Relaxed crystal structures

YZrGa3 (Cmcm), relaxed in r2SCAN:
{"group": "Cmcm", "cell": {"a": 3.978, "b": 25.287, "c": 3.991}, "sites": [["Y", "4c", 0, 0.0638, 0.25], ["Zr", "4c", 0, 0.3435, 0.25], ["Ga", "4c", 0, 0.4682, 0.25], ["Ga", "4c", 0, 0.1743, 0.25], ["Ga", "4c", 0, 0.7501, 0.25]]}

YZrNi2 (Pmma), relaxed in r2SCAN:
{"group": "Pmma", "cell": {"a": 4.214, "b": 3.513, "c": 9.801}, "sites": [["Y", "2e", 0.25, 0, 0.1446], ["Zr", "2f", 0.25, 0.5, 0.632], ["Ni", "2e", 0.25, 0, 0.4302], ["Ni", "2f", 0.25, 0.5, 0.9149]]}
